Relaxed crystal structures

CsTbZnO3 (Cmcm), relaxed in r2SCAN:
{"group": "Cmcm", "cell": {"a": 3.578, "b": 13.365, "c": 9.157}, "sites": [["Cs", "4c", 0, 0.274, 0.25], ["Tb", "4a", 0, 0, 0], ["Zn", "4c", 0, 0.5516, 0.25], ["O", "4c", 0, 0.9698, 0.25], ["O", "8f", 0, 0.397, 0.5561]]}

KTbZnO3 (Cmcm), relaxed in r2SCAN:
{"group": "Cmcm", "cell": {"a": 3.526, "b": 12.105, "c": 9.176}, "sites": [["K", "4c", 0, 0.2733, 0.25], ["Tb", "4a", 0, 0, 0], ["Zn", "4c", 0, 0.5495, 0.25], ["O", "4c", 0, 0.9577, 0.25], ["O", "8f", 0, 0.3876, 0.561]]}
